Relaxed structures from a DFT study of interstitial O near the interface of amorphous HfO2 on amorphous InGaZn4O7

They can include metastable forms and reference structures, such as a clean host or a free molecule. Learned potentials proposed many of the starting structures, and made any amorphous part.

A periodic cell (Ga22Hf80In22O315Zn88, charge -1, net moment 1 μB), relaxed in HSE06:
527
Lattice="11 11 0 -11 11 0 0 0 26.5684" pbc="T T T"
O -6.612 8.595 0.096
O 4.391 8.585 0.123
O -0.052 7.108 0.55
O -0.051 18.104 0.55
O 2.939 6.462 0.641
O 2.936 17.464 0.633
In 1.471 2.513 0.834
In 1.525 13.507 0.806
O -4.242 8.946 0.915
O 6.765 8.941 0.923
O -1.288 9.492 0.887
O -1.291 20.481 0.901
Zn 0.159 10.786 1.034
Zn 0.14 21.786 1.042
Zn -3.66 7.088 1.099
Zn -3.658 18.078 1.108
O -4.831 5.531 1.316
O -4.843 16.528 1.319
Zn -8.144 8.357 1.411
Zn 2.855 8.354 1.431
O -9.134 9.963 1.409
Zn -5.095 12.767 1.409
Zn 5.917 12.761 1.417
O 1.297 15.457 1.414
O 1.282 4.468 1.456
O 1.853 9.949 1.486
O 5.175 10.947 1.525
O -5.84 10.957 1.493
In -3.029 10.486 1.565
In 7.977 10.479 1.586
Zn 4.424 17.033 1.949
O -0.129 1.575 2.018
Zn 4.415 6.027 1.97
O -0.112 12.587 1.986
Zn 3.327 11.039 2.147
Zn -7.684 11.061 2.121
Zn -0.83 7.916 2.181
Zn -0.84 18.905 2.182
O -3.167 12.415 2.262
O 7.833 12.404 2.294
O 2.653 12.853 2.428
Zn -5.488 9.14 2.498
Zn 5.532 9.121 2.517
O -8.372 12.863 2.452
O -5.587 14.191 2.593
O 5.443 14.185 2.604
O -2.093 4.104 2.68
Zn -4.072 4.357 2.694
Ga -1.685 13.348 2.731
O -2.11 15.106 2.675
Zn -4.088 15.347 2.702
Ga -1.692 2.342 2.766
O -2.568 7.225 2.776
O -2.575 18.224 2.783
O -6.8 7.8 2.86
O 4.211 7.796 2.879
Zn 1.479 5.164 3.198
Zn 1.487 16.157 3.16
O 3.46 5.401 3.602
O -3.968 9.944 3.568
O 7.04 9.934 3.583
O 3.471 16.383 3.553
O 0.121 17.485 3.643
Zn 0.991 1.839 3.705
O 0.119 6.495 3.665
Zn 0.998 12.816 3.679
In -7.258 14.196 3.724
In 3.753 14.193 3.707
O -0.752 9.157 3.927
O -0.742 20.157 3.926
O -7.027 10.587 3.984
O 3.972 10.571 4.013
In -1.951 5.688 4.115
In -1.965 16.688 4.114
O 1.731 3.519 4.422
Zn -2.804 8.649 4.4
Zn 8.22 8.675 4.45
Zn -5.233 11.206 4.41
Zn 5.768 11.196 4.413
O 1.73 14.499 4.375
O -1.035 1.867 4.505
O -1.045 12.864 4.471
O -3.895 4.863 4.616
Ga 3.6 7.024 4.618
O 2.178 8.345 4.592
O -3.915 15.867 4.622
Ga 3.576 18.003 4.596
O 2.179 19.367 4.569
Zn -0.884 10.935 4.714
Zn 10.144 10.931 4.74
Ga 0.395 7.942 4.782
Ga 0.406 18.93 4.76
O -5.989 13.068 5.046
O 5.015 13.055 5.034
O -9.724 11.312 5.09
O 1.267 11.291 5.076
Ga -8.266 10.038 5.153
Ga 2.729 10.021 5.175
Zn 6.381 14.337 5.472
Zn -4.64 14.358 5.504
O -2.725 7.187 5.659
O -5.964 7.373 5.671
O 5.041 7.381 5.706
O -2.722 18.18 5.667
Zn 1.019 15.654 5.83
O -0.973 15.941 5.841
Zn 1.048 4.685 5.894
O -0.959 4.954 5.854
Zn -1.434 3.053 6.099
Zn -4.486 6.136 6.054
O -2.121 10.433 6.113
O 8.896 10.39 6.116
Zn -1.447 14.038 6.072
Zn -4.484 17.14 6.08
O 2.367 17.06 6.069
O 2.384 6.088 6.222
O -5.011 10.835 6.398
O 5.998 10.829 6.404
Ga 1.189 1.362 6.639
O 0.078 7.937 6.588
Ga 1.188 12.329 6.632
O 0.095 18.921 6.569
O -3.238 13.413 6.742
O 7.77 13.404 6.724
Zn -5.699 8.948 6.789
Zn 5.31 8.948 6.836
Zn -6.324 12.318 6.787
Zn 4.68 12.313 6.776
O 5.35 15.479 6.846
O 0.475 3.01 6.918
O -7.718 9.533 6.874
O 3.271 9.489 6.896
Ga 7.681 11.492 6.938
O 0.46 13.975 6.878
O -5.646 15.505 6.895
Ga -3.341 11.504 6.96
In -1.548 6.561 7.31
Zn -0.845 9.573 7.346
Zn 3.689 16.309 7.33
In -1.55 17.569 7.317
O 2.855 12.109 7.379
O -8.151 12.152 7.403
Zn -0.79 20.571 7.387
Zn 3.715 5.333 7.47
Zn 2.013 7.691 7.55
Zn 1.957 18.698 7.488
O 0.079 0.341 7.692
O 0.109 11.292 7.703
O -3.397 5.55 7.961
O -3.389 16.55 7.988
O -4.804 8.344 8.447
O 6.275 8.352 8.438
In -4.422 14.69 8.443
In 6.542 14.694 8.424
Ga -8.334 10.5 8.481
Ga 2.678 10.471 8.494
O 5.234 13.03 8.518
O -5.761 13.051 8.516
O 3.411 17.855 8.555
Zn 0.639 3.902 8.715
O -0.322 5.588 8.713
O -1.673 8.411 8.727
O 7.694 11.267 8.749
Zn 0.617 14.885 8.666
O -0.349 16.559 8.701
O -1.611 19.396 8.746
O 3.503 6.902 8.769
O -3.335 11.255 8.769
O 2.578 15.145 8.835
O 1.43 20.157 8.807
O 2.599 4.174 8.926
O 1.463 9.112 8.868
Zn -7.683 13.382 9.229
Zn 3.32 13.384 9.203
Ga 0.25 0.947 9.431
Ga 0.258 11.942 9.429
Zn -6.537 8.312 9.493
In -4.253 6.502 9.594
O -6.813 10.28 9.617
O 4.193 10.274 9.643
Zn 5.766 11.518 9.598
Zn -5.261 11.554 9.627
In -4.261 17.517 9.612
Zn 4.568 8.337 9.699
O -0.332 2.612 9.806
In 7.729 9.363 9.826
O -8.954 11.817 9.833
O 2.06 11.823 9.809
O -0.313 13.609 9.796
In -3.328 9.367 9.864
O 5.327 15.967 10.003
O -5.636 15.953 10.062
In -0.133 8.956 10.228
In 3.235 16.594 10.286
In -0.038 19.974 10.312
In 3.307 5.58 10.425
O -0.887 10.921 10.374
O 10.122 10.905 10.377
Zn 8.262 12.41 10.414
O -3.627 14.137 10.414
O 7.352 14.174 10.393
Ga -0.714 16.95 10.434
Ga -0.694 5.945 10.453
Zn -2.737 12.355 10.463
O -2.529 6.113 10.847
O 6.249 8.072 10.947
O -2.556 17.123 10.856
O 0.539 7.174 11.015
O -4.609 7.991 10.987
O 0.566 18.131 10.973
O -7.26 7.485 11.143
O -4.107 11.019 11.129
O 6.949 11.035 11.101
O -6.919 13.121 11.053
O 4.046 13.192 11.058
Zn -5.428 14.383 11.369
Zn 5.55 14.449 11.365
O -1.974 8.914 11.501
O -1.994 19.888 11.493
Zn -2.53 4.287 11.612
O 3.744 7.371 11.566
In -7.623 10.967 11.564
In 3.338 11.107 11.561
Zn -2.547 15.29 11.629
O -0.495 4.583 11.698
O -0.537 15.587 11.692
Zn -0.219 2.642 11.766
Zn -0.223 13.65 11.752
O -9.39 9.855 11.951
O 1.602 9.973 11.979
Zn 2.024 8.102 12.079
O 2.444 15.825 12.09
Zn 2.114 18.961 12.136
O 2.457 4.727 12.153
Zn 9.42 10.669 12.227
Zn -1.473 10.647 12.273
O -1.883 12.613 12.311
O 9.084 12.657 12.287
Ga -5.872 7.919 12.44
Zn -8.226 13.7 12.405
Zn 2.76 13.857 12.403
Zn -2.755 7.434 12.481
Zn -2.752 18.418 12.491
Ga 5.169 8.061 12.593
O 4.744 9.871 12.619
O -6.242 9.725 12.681
O 1.051 1.879 12.967
Zn -4.575 10.76 12.997
Zn 6.415 10.861 12.951
O 1.06 12.958 12.971
Zn 0.615 16.465 13.031
Zn 0.628 5.489 13.051
O -5.815 15.004 13.207
O 5.193 15.052 13.208
O 6.509 7.031 13.407
O -2.795 4.148 13.534
O -4.469 7.128 13.475
O -7.209 11.97 13.453
O 3.709 12.055 13.493
O -2.788 15.109 13.555
O -7.161 7.171 13.657
O 1.465 7.18 13.683
Zn -9.954 10.874 13.684
Zn 1.103 10.94 13.723
O 1.263 18.184 13.692
Zn 3.523 4.98 13.806
O -1.451 6.69 13.834
O -4.406 12.615 13.837
O 6.555 12.663 13.822
Zn 3.552 16.201 13.812
Zn -4.475 5.189 13.941
O -0.734 10.014 13.935
Ga -2.688 13.283 13.88
Ga 8.276 13.325 13.865
O -1.555 17.7 13.889
O -0.817 21.032 13.877
Zn -4.468 16.11 13.963
Zn -0.25 8.126 14.292
O 7.168 9.61 14.277
Zn -0.335 19.153 14.281
O 2.966 3.159 14.428
O -3.721 9.635 14.36
O 2.96 14.331 14.402
O -0.029 4.3 14.604
O 4.521 8.168 14.601
Zn -6.924 10.336 14.639
Zn 4.096 10.353 14.594
O -0.052 15.316 14.63
Hf -6.142 13.24 14.704
Hf 4.815 13.317 14.692
O -8.798 9.777 14.892
O 2.246 9.769 14.903
Hf 1.127 2.694 14.997
Hf 1.157 13.748 15.001
O -6.395 8.43 15.197
O -1.642 12.574 15.215
O 9.314 12.563 15.174
Hf -1.702 5.277 15.296
Hf -1.714 16.292 15.328
Hf 2.553 18.721 15.318
Hf 2.601 7.737 15.356
Hf 8.738 10.364 15.376
O 3.069 5.766 15.504
Hf 6.52 7.862 15.5
Hf -2.147 10.354 15.46
O -3.692 5.927 15.608
Hf -4.334 7.9 15.56
O -10.042 11.866 15.6
O 1.02 11.89 15.591
O -3.738 16.914 15.616
O 2.874 16.784 15.72
O -6.179 11.714 16.048
O 4.78 11.74 16.022
O 0.669 7.933 16.082
O -2.404 8.359 16.143
O -5.92 14.795 16.06
O 5.053 14.822 16.094
O 0.611 19.003 16.093
O -2.543 19.378 16.109
O -2.808 3.783 16.205
O -2.809 14.8 16.237
O -3.381 11.479 16.621
O 7.54 11.495 16.556
O -0.776 21.034 16.635
O -0.665 10.007 16.748
O 1.825 3.309 16.817
O 1.835 14.288 16.845
Hf -9.695 10.25 16.851
Hf 1.378 10.275 16.862
O -5.565 6.549 17.041
O 5.389 6.584 17.011
O 5.848 9.125 16.966
O -1.172 6.004 17.077
O 2.955 8.744 17.128
O -4.958 9.105 17.115
O -1.182 17.05 17.124
Hf 3.363 4.636 17.192
O -8.149 8.723 17.196
Hf -2.237 13.132 17.236
Hf 8.744 13.108 17.211
Hf 3.35 15.652 17.273
Hf -4.402 4.751 17.364
Hf -4.407 15.73 17.375
Hf -0.914 19.056 17.431
Hf -0.765 7.966 17.517
Hf -5.113 11.077 17.694
Hf 5.847 11.088 17.66
O -0.747 3.505 18.044
Hf -6.51 7.938 18.123
O -9.075 11.677 18.076
O 1.944 11.694 18.102
O -0.74 14.537 18.07
Hf 4.488 7.936 18.172
O -0.868 1.039 18.311
O -0.865 12.054 18.346
O -3.76 13.847 18.331
O 7.262 13.868 18.324
O 2.985 6.241 18.386
Hf 0.895 2.276 18.513
Hf 0.906 13.299 18.523
O -6.114 15.264 18.523
O 3.057 17.256 18.538
O 0.597 9.213 18.625
O 4.938 15.288 18.563
O 0.32 20.364 18.63
O -3.288 5.856 18.744
O -3.316 16.814 18.749
O -6.326 9.904 18.923
O -2.251 19.647 18.92
O -2.133 8.644 18.955
O 4.721 9.894 18.965
O 7.472 11.26 19.022
O -3.555 11.248 19.088
O 2.313 3.801 19.202
Hf -1.414 5.103 19.17
O 0.195 6.662 19.212
O -5.907 12.492 19.235
O 5.111 12.499 19.218
O 2.336 14.815 19.217
Hf -1.431 16.129 19.198
O 0.3 17.814 19.358
Hf -1.696 10.618 19.594
Hf 9.34 10.597 19.564
O 5.623 7.429 19.842
O -5.392 7.454 19.829
Hf 1.809 5.66 20.1
Hf -6.829 14.213 20.102
Hf 4.218 14.25 20.12
Hf 1.833 16.664 20.172
Hf -3.332 7.653 20.251
Hf 7.656 7.676 20.296
Hf -3.821 12.99 20.338
Hf 7.218 12.985 20.3
O -2.346 3.611 20.382
O -2.361 14.635 20.377
Hf 1.039 19.752 20.375
O 0.623 1.973 20.516
Hf 1.137 8.869 20.46
O 0.616 13.018 20.523
O -8.615 10.278 20.598
O 2.419 10.383 20.636
Hf -6.655 10.947 20.554
Hf 4.385 10.994 20.567
O 2.706 7.555 20.698
O -0.067 4.641 20.758
O 8.972 12.104 20.849
O -0.083 15.661 20.761
O -2.045 12.132 20.873
O -2.032 17.391 20.948
O 2.644 18.537 20.865
O -2.041 6.372 20.952
O -0.151 10.363 21.027
O -0.145 21.31 21.047
O -5.125 14.413 21.122
O 5.924 14.4 21.133
O 3.532 4.952 21.209
O -7.681 12.64 21.179
O 3.364 12.697 21.183
O -2.664 9.514 21.29
O 8.338 9.498 21.292
O 3.546 15.925 21.285
O 6.171 11.52 21.449
O -4.865 11.514 21.451
Hf -0.995 2.72 21.573
Hf -1.01 13.749 21.567
Hf -6.294 7.346 21.681
Hf 4.689 7.375 21.682
Hf -9.431 11.699 21.848
O -6.266 9.414 21.869
O 4.728 9.436 21.882
Hf 1.598 11.812 21.877
O -0.049 7.946 22.042
O -4.272 7.949 22.139
O -0.043 18.934 22.057
O 6.709 7.962 22.168
O 1.383 5.894 22.328
O 1.374 16.824 22.384
Hf -0.802 5.868 22.469
Hf -0.809 16.891 22.5
O 5.732 5.875 22.646
O -5.225 5.863 22.651
Hf -4.375 10.001 22.676
Hf 6.615 10.015 22.702
O -3.177 13.531 22.674
O 7.866 13.52 22.701
O -0.173 1.126 22.949
O 1.712 3.191 22.941
Hf -1.083 9.855 22.855
O 1.651 14.069 22.89
Hf -1.088 20.835 22.867
O -9.467 9.709 23.027
O 1.527 9.69 22.981
O -0.169 12.11 22.983
Hf 6.54 15.042 22.996
Hf -4.489 15.059 22.986
Hf 2.916 4.625 23.144
O -0.705 3.914 23.209
O -0.735 14.92 23.218
Hf 2.863 15.512 23.182
O 3.567 7.284 23.368
Hf 1.529 7.667 23.447
O 3.625 18.319 23.398
Hf 1.596 18.667 23.398
O -2.718 5.458 23.471
O -2.742 16.472 23.455
O 8.292 10.85 23.568
O -2.709 10.869 23.554
O 4.605 14.44 23.631
O -6.401 14.464 23.634
O -2.143 8.251 23.778
O -8.643 11.946 23.79
O 2.492 11.882 23.751
O -2.14 19.226 23.773
Hf -3.882 7.066 24.088
Hf -3.895 18.07 24.106
O -5.281 11.599 24.244
O 5.731 11.585 24.254
Hf 0.522 2.443 24.492
O -0.038 6.714 24.485
O -4.902 8.893 24.48
O 6.077 8.887 24.5
Hf 0.444 13.453 24.518
O -0.016 17.723 24.475
Hf -3.28 12.475 24.636
Hf 7.768 12.475 24.652
O 2.443 5.669 24.844
O -0.231 9.684 24.774
O 2.471 16.642 24.835
O -0.267 20.704 24.795
Zn -1.872 4.114 24.9
Hf 4.089 12.826 24.86
Hf -6.954 12.852 24.851
Zn -1.911 15.135 24.913
Hf -9.184 10.396 25.02
Hf 1.841 10.409 24.977
O 7.162 14.534 24.989
O -3.851 14.555 24.974
O -1.46 2.079 25.13
O -1.504 13.089 25.147
O 2.122 19.371 25.248
O -5.387 6.103 25.257
O 5.593 6.105 25.253
O 2.152 8.406 25.255
Hf -7.088 7.126 25.459
Hf 3.897 7.138 25.464
O 2.364 13.91 25.486
O 2.382 2.904 25.566
Hf -1.15 8.093 25.645
Hf -1.137 19.083 25.641
O -0.021 4.093 25.736
O -7.343 10.998 25.75
O -0.049 15.12 25.722
O 3.659 11.001 25.802
O -2.808 7.001 25.908
O -2.808 17.996 25.911
Hf -5.444 10.161 26.044
O 0.832 11.883 26.025
O 0.819 0.883 26.053
Hf 5.56 10.153 26.079
O -3.723 11.357 26.303
O 7.279 11.366 26.325
Zn -5.122 15.38 26.269
Zn 5.894 15.38 26.27
Hf 1.077 5.633 26.39
O -5.925 13.588 26.381
O 5.06 13.599 26.407
Hf 1.083 16.648 26.365
